Relaxed surfaces of Zn6Mg4Al5NaLi4Te20 (I-4)

Miller indices refer to the conventional cell with roughly a = 14.1 Å, c = 12.3 Å. A slab's termination, or an adsorbate's site, needn't be the most stable one. Unless it was free, the lattice is the bulk crystal's, which may come from another functional.

A (122) slab (25 Al, 20 Li, 20 Mg, 5 Na, 100 Te and 30 Zn atoms), relaxed in r2SCAN with the first 40 atoms held:
200
Lattice="18.7377 0 0 -8.1714 29.636 0 0 0 23.9751" pbc="T T F"
Te 11.955 14.052 11.822
Te -4.827 20.077 11.823
Te 1.475 24.778 11.842
Te -2.657 26.056 11.829
Mg 18.434 0.113 11.909
Zn 14.3 1.582 11.934
Te 7.582 2.294 11.945
Te 3.437 3.699 11.898
Li 6.027 4.55 11.936
Te 9.711 8.323 11.851
Al 12.257 8.991 11.934
Te 5.501 9.594 11.911
Li 8.08 10.506 11.927
Zn -0.2 13.52 11.932
Al 14.442 14.896 11.908
Te 7.442 15.467 11.918
Na 10.214 16.4 11.934
Mg 6.034 17.886 11.908
Te -0.716 18.658 11.893
Zn 1.873 19.287 11.916
Al -2.299 20.786 11.907
Te 9.674 21.573 11.91
Li 12.313 22.307 11.903
Zn 8.171 23.809 11.934
Zn 4.084 25.279 11.886
Al -0.142 26.849 11.911
Te 11.715 0.97 11.985
Al 10.118 3.07 12.008
Te -0.874 5.338 11.972
Mg 1.859 6.019 11.955
Te 13.799 6.857 12.021
Zn 16.363 7.515 12.001
Mg 3.965 11.947 11.962
Te -2.738 12.78 11.959
Te 3.344 17.086 11.965
Te 5.579 23.076 11.986
Te -6.916 27.405 11.98
Li -4.301 28.238 11.969
Te 7.561 28.981 12.009
Te 1.248 11.304 12.153
Te 1.556 11.683 6.899
Te 3.548 17.213 7.247
Te -4.812 19.884 7.244
Te 11.994 0.541 7.253
Te 7.36 2.03 7.276
Na 10.183 2.99 7.273
Te -0.736 5.371 7.253
Te 13.903 6.525 7.319
Te -2.557 12.539 7.286
Te 11.794 13.942 7.302
Te 5.676 23.163 7.262
Te 1.617 24.374 7.278
Te -2.729 25.751 7.292
Te 7.853 29.028 7.264
Te 9.505 8.128 7.378
Te -0.553 18.322 7.434
Te 3.197 3.628 7.498
Te 5.463 9.63 7.549
Te 7.475 15.492 7.521
Te 9.609 21.524 7.503
Te -7.006 27.31 7.587
Li 12.138 8.623 7.784
Li 14.375 14.592 7.76
Li -2.259 20.474 7.794
Li -0.173 26.428 7.798
Zn 3.881 11.65 8.006
Al -0.217 13.172 7.996
Mg 10.183 15.955 8.025
Al 14.3 1.073 8.089
Mg 5.879 4.091 8.069
Zn 1.671 5.62 8.135
Al 16.25 7.018 8.112
Zn 5.948 17.5 8.127
Al 1.821 18.861 8.144
Mg 12.33 21.878 8.059
Al 3.957 24.856 8.085
Mg -4.295 27.758 8.117
Zn 8.017 10.03 8.178
Zn 8.054 23.486 8.17
Zn 10.23 29.334 8.16
Na 0.887 10.024 9.371
Zn 11.373 12.722 9.525
Zn 13.552 18.72 9.507
Zn 7.118 0.971 9.608
Li 17.486 3.914 9.589
Zn 9.228 6.883 9.629
Mg 15.375 11.27 9.648
Li 2.977 15.741 9.551
Te 10.877 18.106 9.615
Li 5.11 21.687 9.58
Mg 0.86 23.099 9.649
Zn -3.124 24.625 9.57
Li 7.252 27.594 9.597
Te 0.319 1.66 9.687
Al 2.889 2.262 9.728
Te 14.904 2.959 9.742
Mg 13.228 5.288 9.736
Te 2.474 7.519 9.679
Al 5.024 8.185 9.717
Te 12.712 10.419 9.744
Te 8.706 12.019 9.732
Te 4.513 13.476 9.698
Al 7.074 14.076 9.702
Zn -1.274 17.179 9.714
Te 6.676 19.431 9.671
Al 9.229 20.131 9.696
Te 4.652 26.718 9.716
Te 0.299 28.303 9.749
Mg 2.988 29.057 9.67
Te 4.484 0.201 9.835
Te 6.615 6.122 9.79
Te -1.844 8.867 9.77
Te 0.353 14.953 9.775
Te -3.818 16.403 9.756
Te 2.499 20.745 9.755
Te -1.811 22.293 9.781
Te -5.761 23.915 9.816
Te 8.765 25.318 9.83
Al 11.343 25.955 9.809
Te 10.542 4.559 9.853
Te 14.877 3.105 14.039
Te 2.498 20.859 13.974
Te 4.561 26.85 13.968
Te 4.366 0.183 14.14
Zn 6.981 0.815 14.089
Te 0.242 1.734 14.149
Mg 9.145 6.775 14.135
Te -1.794 9.02 14.113
Te 12.838 10.399 14.076
Te 8.527 12.034 14.147
Te 0.337 15.025 14.068
Te -3.814 16.321 14.071
Te -1.779 22.196 14.056
Te -6 23.866 14.12
Mg -3.269 24.541 14.116
Te 8.649 25.326 14.114
Te 0.362 28.305 14.054
Zn 2.78 2.421 14.154
Al 17.422 3.874 14.15
Te 10.7 4.472 14.155
Te 6.413 6.089 14.162
Te 2.344 7.63 14.204
Zn 4.877 8.343 14.198
Mg 11.263 12.682 14.166
Zn 6.929 14.238 14.243
Al 2.901 15.68 14.206
Mg 13.366 18.621 14.172
Te 6.576 19.476 14.177
Zn 9.066 20.306 14.204
Al 5.031 21.627 14.174
Zn 11.171 26.094 14.21
Al 7.115 27.502 14.178
Al 0.767 9.763 14.281
Te 4.417 13.502 14.251
Li -1.216 17.297 14.33
Li 2.997 29.136 14.333
Li 13.347 5.392 14.391
Li 15.437 11.347 14.355
Te 10.634 18.067 14.352
Na 0.953 23.383 14.593
Al 5.787 4.099 15.64
Al 7.966 10.066 15.683
Al 10.015 16.026 15.741
Al 12.136 21.955 15.701
Al -4.403 27.838 15.661
Mg 13.981 1.13 15.801
Zn 9.964 2.599 15.785
Zn 16.147 7.118 15.757
Zn 12.212 8.572 15.786
Zn 14.248 14.511 15.788
Mg 1.646 18.962 15.817
Zn -2.422 20.418 15.809
Mg -0.473 13.052 15.862
Zn -0.184 26.566 15.891
Mg 3.852 25.093 15.986
Li 1.612 5.799 16.069
Li 3.715 11.642 16.117
Li 5.866 17.643 16.066
Li 7.915 23.572 16.052
Te 7.418 2.232 16.342
Te 3.402 3.705 16.377
Te -1.017 5.139 16.383
Te 5.584 9.609 16.401
Te 7.626 15.551 16.416
Te 9.745 21.559 16.426
Te 5.33 22.823 16.441
Te -2.714 26.071 16.441
Te -6.763 27.325 16.401
Te 9.665 8.297 16.47
Te 1.123 10.931 16.547
Te 11.711 14.24 16.481
Te 3.291 16.877 16.452
Te -4.94 20.164 16.515
Te 7.346 28.609 16.488
Na 18.306 0.111 16.607
Te 11.457 0.823 16.727
Te 13.784 6.832 16.704
Te -3.023 12.71 16.723
Te -0.897 18.644 16.708
Te 1.384 25.03 17.096

A (122) slab (25 Al, 20 Li, 20 Mg, 5 Na, 100 Te and 30 Zn atoms), relaxed in r2SCAN with the first 80 atoms held:
200
Lattice="18.7377 0 0 -8.1714 29.636 0 0 0 25.7172" pbc="T T F"
Te 4.541 0.035 11.491
Te 10.844 4.736 11.51
Te 6.712 6.014 11.498
Te 10.908 17.917 11.52
Te -5.586 23.646 11.49
Al 7.07 0.744 11.575
Te 0.305 1.531 11.579
Li 2.944 2.265 11.571
Zn 17.54 3.767 11.602
Zn 13.452 5.237 11.554
Al 9.227 6.807 11.579
Te 2.453 7.363 11.649
Li 5.068 8.196 11.638
Mg 0.894 9.708 11.577
Zn 15.497 11.176 11.602
Te 8.78 11.888 11.614
Te 4.635 13.293 11.566
Li 7.225 14.144 11.604
Te 0.323 14.932 11.641
Mg 3.056 15.613 11.624
Al 13.455 18.585 11.602
Te 6.698 19.188 11.58
Li 9.278 20.1 11.595
Mg 5.162 21.541 11.631
Te -1.541 22.374 11.627
Zn 0.997 23.114 11.6
Al -3.098 24.49 11.577
Te 8.639 25.061 11.586
Na 11.412 25.994 11.602
Te 4.541 26.68 11.633
Mg 7.231 27.48 11.576
Te 0.481 28.252 11.562
Zn 3.071 28.881 11.584
Te 14.948 3.034 11.654
Te -1.808 8.939 11.677
Te 12.912 10.564 11.654
Al 11.315 12.664 11.677
Te -3.742 16.451 11.69
Zn -1.177 17.109 11.67
Te 2.445 20.898 11.822
Te 11.955 0.691 13.696
Te 13.91 6.716 13.697
Te 1.475 11.416 13.716
Te -2.657 12.694 13.704
Te 1.539 24.597 13.725
Zn 18.537 0.159 13.806
Al 14.442 1.535 13.782
Te 7.442 2.106 13.792
Na 10.214 3.039 13.808
Te 3.344 3.725 13.839
Mg 6.034 4.524 13.782
Te -0.716 5.296 13.768
Zn 1.873 5.925 13.79
Al 16.439 7.424 13.781
Te 9.674 8.212 13.784
Li 12.313 8.946 13.777
Zn 8.171 10.448 13.808
Zn 4.084 11.918 13.76
Al -0.142 13.488 13.785
Li 14.437 14.877 13.844
Mg 10.262 16.388 13.783
Zn 6.129 17.857 13.808
Te -0.589 18.569 13.82
Te -4.734 19.974 13.772
Li -2.144 20.824 13.81
Te 9.692 21.613 13.846
Mg 12.425 22.294 13.83
Al 4.086 25.266 13.808
Te -2.671 25.869 13.785
Li -0.091 26.781 13.801
Mg -4.207 28.222 13.837
Te 7.828 29.055 13.833
Te 5.579 9.715 13.86
Te 11.822 14.044 13.854
Te 7.561 15.62 13.883
Te 3.543 17.245 13.859
Al 1.946 19.345 13.883
Te 5.627 23.132 13.895
Zn 8.192 23.79 13.875
Te -6.924 27.579 14.028
Te 2.227 7.543 7.533
Te -6.728 27.619 9.004
Te 5.592 9.632 9.224
Te 1.547 11.052 9.191
Te 7.814 15.569 9.215
Te 3.768 16.765 9.176
Te 9.808 21.504 9.175
Te 5.707 22.725 9.162
Te 7.947 28.72 9.19
Te 11.78 0.482 9.345
Te 3.439 3.748 9.316
Te 13.937 6.442 9.286
Te -2.752 12.318 9.303
Te -0.782 18.212 9.331
Na 2.005 19.262 9.286
Te -4.936 19.842 9.331
Te 1.36 24.316 9.314
Te 7.497 2.131 9.409
Te -0.555 4.904 9.379
Al 1.88 5.914 9.417
Te 9.625 8.136 9.358
Te 11.725 13.962 9.436
Te -2.683 25.847 9.378
Li 16.556 7.045 9.601
Li 14.361 1.189 9.691
Li -0.217 13.085 9.682
Li 3.979 24.874 9.674
Mg 10.191 2.547 9.922
Zn 5.834 4.083 9.941
Mg 12.343 8.462 9.915
Al 3.911 11.396 9.942
Mg -2.256 20.326 9.922
Zn 12.235 21.805 9.948
Al 8.058 23.195 9.936
Zn -4.339 27.799 9.897
Al 10.294 29.277 9.932
Zn 7.987 10.028 9.991
Mg 14.439 14.366 9.957
Zn 10.205 15.957 10.014
Al 6.087 17.274 9.956
Zn -0.135 26.241 10.018
Te 0.351 1.657 15.943
Te 2.51 7.469 15.939
Te -1.73 8.88 15.937
Te 4.487 13.513 15.884
Te 6.712 19.395 15.897
Te 14.934 2.933 15.968
Mg 13.421 5.257 16.041
Te 12.663 10.506 15.991
Mg 15.394 11.137 15.955
Te 8.541 11.992 16.008
Te 0.374 14.853 16.016
Zn -1.019 17.184 15.986
Te 10.803 17.995 16.024
Zn 13.292 18.79 16.01
Al 9.258 20.166 16.024
Te 2.515 20.738 16.045
Te -1.753 22.346 16.039
Mg 0.983 23.068 16.008
Te 8.786 25.289 15.981
Te 4.669 26.662 15.959
Te 0.376 28.299 16.021
Mg 3.116 28.971 16.038
Te 4.427 0.122 16.126
Zn 6.938 0.864 16.093
Al 2.922 2.316 16.058
Te 6.65 6.016 16.067
Zn 9.132 6.897 16.065
Al 5.048 8.07 16.11
Zn 11.188 12.774 16.124
Al 7.031 14.271 16.059
Te -5.827 23.892 16.076
Zn -3.299 24.619 16.058
Li 17.528 3.945 16.169
Te 10.689 4.674 16.24
Te -3.811 16.276 16.188
Li 5.168 21.685 16.246
Al 11.349 26.051 16.155
Li 7.272 27.631 16.209
Mg 5.779 11.194 16.35
Li 3.006 15.902 16.284
Na 1.086 10.083 16.42
Zn -1.994 14.376 16.777
Al 13.811 14.132 17.361
Al -2.371 20.356 17.503
Al -0.191 26.336 17.549
Al 10.041 2.637 17.628
Al 12.168 8.551 17.574
Zn 7.978 23.398 17.622
Zn 14.264 1.128 17.682
Mg 1.65 5.498 17.698
Zn 16.379 7.074 17.663
Mg 5.791 17.5 17.714
Zn 1.797 18.928 17.724
Zn 4.045 24.839 17.664
Mg 10.104 29.321 17.727
Li 5.87 4.191 17.949
Li 12.189 22.064 17.945
Li -4.448 27.906 17.987
Li 8.101 10.136 18.129
Te 7.653 2.146 18.292
Te 9.801 8.096 18.336
Te 5.415 9.418 18.297
Te -2.99 12.643 18.337
Te -0.742 18.508 18.286
Te -4.755 19.929 18.253
Te 9.555 21.405 18.265
Te -2.576 25.862 18.264
Te 11.729 0.855 18.385
Te 3.306 3.449 18.354
Te 13.865 6.815 18.392
Te 7.283 15.306 18.385
Te 1.499 24.56 18.357
Te -7.039 27.193 18.432
Te 11.533 13.896 18.451
Na 10.027 16.54 18.544
Te -0.894 5.273 18.599
Te 5.62 23.089 18.575
Te 7.561 28.954 18.603
Te 3.289 17.158 18.68

A (122) slab (25 Al, 20 Li, 20 Mg, 5 Na, 100 Te and 30 Zn atoms), relaxed in r2SCAN with the first 80 atoms held:
200
Lattice="18.7377 0 0 -8.1714 29.636 0 0 0 25.7172" pbc="T T F"
Te 4.541 0.035 11.491
Te 10.844 4.736 11.51
Te 6.712 6.014 11.498
Te 10.908 17.917 11.52
Te -5.586 23.646 11.49
Al 7.07 0.744 11.575
Te 0.305 1.531 11.579
Li 2.944 2.265 11.571
Zn 17.54 3.767 11.602
Zn 13.452 5.237 11.554
Al 9.227 6.807 11.579
Te 2.453 7.363 11.649
Li 5.068 8.196 11.638
Mg 0.894 9.708 11.577
Zn 15.497 11.176 11.602
Te 8.78 11.888 11.614
Te 4.635 13.293 11.566
Li 7.225 14.144 11.604
Te 0.323 14.932 11.641
Mg 3.056 15.613 11.624
Al 13.455 18.585 11.602
Te 6.698 19.188 11.58
Li 9.278 20.1 11.595
Mg 5.162 21.541 11.631
Te -1.541 22.374 11.627
Zn 0.997 23.114 11.6
Al -3.098 24.49 11.577
Te 8.639 25.061 11.586
Na 11.412 25.994 11.602
Te 4.541 26.68 11.633
Mg 7.231 27.48 11.576
Te 0.481 28.252 11.562
Zn 3.071 28.881 11.584
Te 14.948 3.034 11.654
Te -1.808 8.939 11.677
Te 12.912 10.564 11.654
Al 11.315 12.664 11.677
Te -3.742 16.451 11.69
Zn -1.177 17.109 11.67
Te 2.445 20.898 11.822
Te 11.955 0.691 13.696
Te 13.91 6.716 13.697
Te 1.475 11.416 13.716
Te -2.657 12.694 13.704
Te 1.539 24.597 13.725
Zn 18.537 0.159 13.806
Al 14.442 1.535 13.782
Te 7.442 2.106 13.792
Na 10.214 3.039 13.808
Te 3.344 3.725 13.839
Mg 6.034 4.524 13.782
Te -0.716 5.296 13.768
Zn 1.873 5.925 13.79
Al 16.439 7.424 13.781
Te 9.674 8.212 13.784
Li 12.313 8.946 13.777
Zn 8.171 10.448 13.808
Zn 4.084 11.918 13.76
Al -0.142 13.488 13.785
Li 14.437 14.877 13.844
Mg 10.262 16.388 13.783
Zn 6.129 17.857 13.808
Te -0.589 18.569 13.82
Te -4.734 19.974 13.772
Li -2.144 20.824 13.81
Te 9.692 21.613 13.846
Mg 12.425 22.294 13.83
Al 4.086 25.266 13.808
Te -2.671 25.869 13.785
Li -0.091 26.781 13.801
Mg -4.207 28.222 13.837
Te 7.828 29.055 13.833
Te 5.579 9.715 13.86
Te 11.822 14.044 13.854
Te 7.561 15.62 13.883
Te 3.543 17.245 13.859
Al 1.946 19.345 13.883
Te 5.627 23.132 13.895
Zn 8.192 23.79 13.875
Te -6.924 27.579 14.028
Te 2.242 7.498 7.513
Te -6.728 27.62 9.005
Te 5.595 9.637 9.227
Te 1.547 11.051 9.191
Te 7.815 15.569 9.216
Te 3.768 16.765 9.176
Te 9.808 21.504 9.175
Te 5.707 22.725 9.162
Te 7.946 28.721 9.189
Te 11.781 0.481 9.346
Te 3.445 3.742 9.316
Te 13.932 6.439 9.284
Te -2.754 12.315 9.3
Te -0.781 18.211 9.33
Na 2.005 19.262 9.286
Te -4.935 19.842 9.331
Te 1.361 24.317 9.315
Te 7.499 2.13 9.408
Te -0.557 4.908 9.376
Al 1.882 5.898 9.43
Te 9.625 8.135 9.357
Te 11.725 13.962 9.437
Te -2.683 25.848 9.378
Li 16.545 7.043 9.617
Li 14.361 1.189 9.693
Li -0.221 13.084 9.684
Li 3.981 24.874 9.674
Mg 10.193 2.546 9.924
Zn 5.841 4.08 9.945
Mg 12.344 8.463 9.916
Al 3.909 11.4 9.943
Mg -2.256 20.324 9.924
Zn 12.236 21.804 9.949
Al 8.058 23.195 9.935
Zn -4.338 27.798 9.897
Al 10.293 29.277 9.93
Zn 7.993 10.029 9.991
Mg 14.441 14.363 9.96
Zn 10.206 15.957 10.014
Al 6.087 17.274 9.956
Zn -0.135 26.241 10.018
Te 0.351 1.658 15.942
Te 2.51 7.471 15.936
Te -1.73 8.88 15.936
Te 4.489 13.512 15.883
Te 6.716 19.393 15.896
Te 14.935 2.934 15.966
Mg 13.422 5.258 16.043
Te 12.675 10.508 15.993
Mg 15.405 11.152 15.963
Te 8.545 11.991 16.006
Te 0.375 14.862 16.011
Zn -1.039 17.184 15.983
Te 10.81 17.994 16.023
Zn 13.306 18.777 16.015
Al 9.263 20.163 16.024
Te 2.517 20.738 16.044
Te -1.751 22.347 16.039
Mg 0.986 23.067 16.008
Te 8.786 25.289 15.98
Te 4.67 26.662 15.958
Te 0.378 28.299 16.021
Mg 3.117 28.97 16.038
Te 4.427 0.122 16.126
Zn 6.938 0.863 16.093
Al 2.922 2.316 16.059
Te 6.651 6.016 16.066
Zn 9.133 6.897 16.067
Al 5.049 8.07 16.109
Zn 11.2 12.777 16.131
Al 7.035 14.268 16.059
Te -5.827 23.893 16.075
Zn -3.298 24.617 16.058
Li 17.528 3.945 16.169
Te 10.69 4.674 16.24
Te -3.803 16.271 16.188
Li 5.171 21.683 16.245
Al 11.348 26.051 16.155
Li 7.273 27.631 16.209
Mg 5.784 11.194 16.35
Li 3.005 15.901 16.285
Na 1.084 10.085 16.421
Zn -1.971 14.409 16.853
Al 13.81 14.085 17.323
Al -2.368 20.358 17.505
Al -0.189 26.335 17.549
Al 10.042 2.636 17.628
Al 12.173 8.551 17.571
Zn 7.98 23.396 17.621
Zn 14.265 1.129 17.682
Mg 1.651 5.5 17.696
Zn 16.381 7.075 17.661
Mg 5.796 17.5 17.717
Zn 1.799 18.925 17.721
Zn 4.047 24.839 17.664
Mg 10.105 29.322 17.727
Li 5.873 4.193 17.949
Li 12.191 22.063 17.943
Li -4.446 27.905 17.987
Li 8.105 10.138 18.129
Te 7.653 2.145 18.291
Te 9.805 8.097 18.333
Te 5.417 9.417 18.296
Te -0.74 18.508 18.283
Te -4.753 19.934 18.253
Te 9.558 21.405 18.264
Te -2.575 25.862 18.262
Te 11.731 0.855 18.385
Te 3.308 3.451 18.352
Te 13.868 6.813 18.393
Te -2.972 12.637 18.357
Te 7.289 15.305 18.383
Te 1.501 24.56 18.357
Te -7.038 27.194 18.431
Te 11.546 13.883 18.462
Na 10.043 16.523 18.538
Te -0.893 5.272 18.596
Te 5.622 23.088 18.572
Te 7.562 28.956 18.602
Te 3.293 17.158 18.679

A (310) slab (15 Al, 12 Li, 12 Mg, 3 Na, 60 Te and 18 Zn atoms), relaxed in r2SCAN with the first 40 atoms held:
120
Lattice="12.3739 0 0 -6.187 22.2479 0 0 0 26.2784" pbc="T T F"
Zn 9.294 2.291 11.938
Te 7.77 4.455 11.869
Zn 3.08 6.624 11.922
Te 1.597 8.813 11.924
Te 1.471 17.593 11.86
Te -4.62 22.195 11.86
Li 3.067 2.23 12.017
Te 1.502 4.478 12
Li 9.307 6.703 11.983
Li 3.12 11.095 11.993
Te 7.689 13.32 11.977
Zn 3.107 15.507 12.038
Li -3.12 15.569 11.959
Zn -3.093 20.023 11.988
Na 3.093 20.023 11.988
Te 7.658 0.206 12.117
Te 7.784 8.985 12.053
Zn -3.107 11.174 12.055
Te 1.583 13.344 12.108
Te -4.62 17.852 12.116
Te 4.716 6.803 14.007
Te 10.777 2.289 14.127
Al -0.035 4.401 14.161
Mg 6.222 4.454 14.21
Mg -0.035 8.902 14.217
Al 6.221 8.952 14.165
Te 4.685 11.112 14.242
Te -1.583 11.244 14.218
Al 0 13.349 14.213
Zn 6.187 13.349 14.213
Te -1.583 15.454 14.208
Te 4.685 15.585 14.184
Mg -0.035 17.795 14.209
Te -1.567 20.151 14.16
Mg -6.152 22.244 14.216
Al 6.152 0.048 14.266
Te 4.59 2.16 14.299
Te -1.567 6.546 14.266
Al 6.221 17.746 14.262
Te 4.716 19.894 14.419
Te 7.68 8.796 7.229
Na -2.74 11.078 7.183
Te -4.735 17.806 7.242
Te 7.575 0.003 7.28
Te 1.381 13.326 7.285
Te 1.311 4.48 7.425
Te 1.512 0.134 7.546
Te 7.635 4.464 7.577
Te 1.361 8.992 7.605
Te 7.611 13.409 7.642
Te 1.422 17.85 7.567
Li 9.066 2.154 7.817
Li 2.792 6.667 7.847
Li 2.839 15.509 7.843
Li -3.313 20.001 7.813
Zn 2.514 20.145 8.045
Zn 2.552 2.41 8.149
Zn 8.779 6.719 8.1
Zn 2.518 11.246 8.121
Zn -3.68 15.697 8.075
Mg 6.292 8.942 9.531
Te 4.701 20.152 9.535
Al 0.033 0.044 9.63
Mg 6.192 0.049 9.595
Zn 0.009 4.486 9.624
Mg 0.046 13.352 9.638
Mg 6.264 17.827 9.567
Al 6.19 4.451 9.684
Te 4.611 11.191 9.745
Al 6.158 13.324 9.732
Te -1.613 15.623 9.726
Al -0.049 17.732 9.658
Te 4.603 2.354 9.799
Te 4.674 6.614 9.83
Te -1.53 6.682 9.787
Al -0.008 8.851 9.771
Te 10.896 2.223 9.863
Te 4.658 15.494 9.916
Te -1.52 19.921 9.897
Te -1.507 11.019 9.986
Te 1.52 4.326 16.331
Te 7.803 8.872 16.312
Te 1.609 13.365 16.341
Zn 9.31 6.698 16.418
Zn 3.144 11.189 16.386
Zn -3.08 15.564 16.37
Te -4.536 17.769 16.367
Te 1.578 22.229 16.39
Zn 3.098 2.203 16.457
Li 9.418 2.166 16.525
Te 7.759 13.362 16.456
Li 3.24 15.54 16.53
Li -2.95 20.018 16.531
Zn 3.101 20.043 16.501
Te 7.852 4.439 16.568
Te 1.549 9.022 16.603
Li -3.014 11.115 16.56
Te 1.62 17.813 16.564
Te -4.594 22.237 16.628
Na 3.351 6.624 16.673
Mg -0.518 4.424 18.095
Al -0.487 9.07 18.135
Mg -0.448 13.362 18.098
Al 5.773 13.417 18.068
Mg 5.759 17.766 18.106
Al -0.419 17.942 18.095
Zn -0.364 22.194 18.063
Al 11.92 0.073 18.158
Al 5.909 4.42 18.225
Mg 5.912 8.826 18.247
Te 4.608 2.218 18.745
Te 4.539 11.234 18.737
Te -1.709 15.784 18.736
Te -1.714 6.873 18.776
Te 4.485 20.154 18.843
Te 4.603 15.446 19.032
Te -1.506 20.058 19.006
Te 10.724 2.109 19.065
Te -1.669 11.099 19.081
Te 4.927 6.473 19.345

A (101) slab (10 Al, 8 Li, 8 Mg, 2 Na, 40 Te and 12 Zn atoms), relaxed in r2SCAN with the first 42 atoms held:
80
Lattice="11.7163 0 0 -3.2671 11.2516 0 0 0 33.013" pbc="T T F"
Al 6.534 3.891 11.665
Te 8.331 10.634 11.875
Li 9.012 0.235 12.147
Te -1.006 6.721 12.181
Mg 8.207 7.912 12.564
Te 1.376 3.255 12.829
Zn -1.07 4.224 13.086
Te 0.645 11.147 13.358
Al 1.425 0.726 13.541
Te 3.428 7.338 13.711
Na 0.676 8.291 13.988
Te 5.773 3.637 14.174
Mg 3.177 4.659 14.478
Te 8.137 0.023 14.734
Zn 5.703 1.095 14.91
Te 7.361 7.746 15.246
Al 4.919 8.705 15.388
Te 9.879 4.044 15.632
Li 7.352 5.074 15.869
Te 0.566 0.425 16.032
Zn 9.801 1.438 16.311
Te -0.362 7.956 16.702
Zn 8.974 9.131 16.817
Te 2.215 4.508 17.114
Al -0.264 5.395 17.285
Te 4.823 0.888 17.394
Li 2.259 1.828 17.666
Te 4.059 8.377 17.861
Mg 1.48 9.441 18.197
Te 6.35 4.737 18.393
Zn 3.943 5.837 18.634
Te 8.907 1.26 18.846
Al 6.425 2.177 19.03
Te 8.162 8.968 19.332
Li 5.599 9.867 19.562
Te -1.055 5.115 19.775
Mg 8.091 6.244 20.004
Te 1.32 1.509 20.205
Zn 10.614 2.554 20.43
Te 0.518 9.236 20.826
Al -1.915 10.236 20.957
Te 3.148 5.727 21.167
Te 8.479 1.51 7.102
Te 7.55 9.317 7.709
Te -1.544 5.754 7.896
Te 0.92 1.96 8.381
Zn 6.606 2.131 8.543
Al 5.577 10.59 8.484
Li 7.857 6.814 8.647
Mg 10.286 3.19 8.847
Te -0.165 9.588 8.95
Zn -2.494 10.815 9.246
Te 2.351 6.203 9.437
Al -0.114 7.035 9.635
Te 4.784 2.629 10.112
Li 2.024 3.618 10.097
Te 4.081 10.053 10.512
Mg 1.396 11.041 10.633
Te 6.45 6.408 10.946
Zn 3.959 7.363 11.032
Te 8.956 2.884 11.476
Te 5.62 1.938 21.514
Li 0.55 6.57 21.533
Mg 3.056 3.009 21.838
Te 4.556 9.532 22.075
Zn 2.073 10.729 22.352
Te 7.111 5.831 22.655
Al 4.726 7.003 22.866
Mg 6.676 10.964 22.965
Te 9.685 2.452 23.05
Zn 9.104 7.141 23.525
Te -2.634 9.796 23.507
Al -0.026 3.808 23.953
Na 6.725 2.941 24.127
Te -0.306 6.325 24.271
Te 2.239 2.889 24.549
Li 2.451 0.187 24.715
Te 1.864 11.189 24.988
Zn 2.966 8.986 25.066
Te 4.101 6.843 25.374
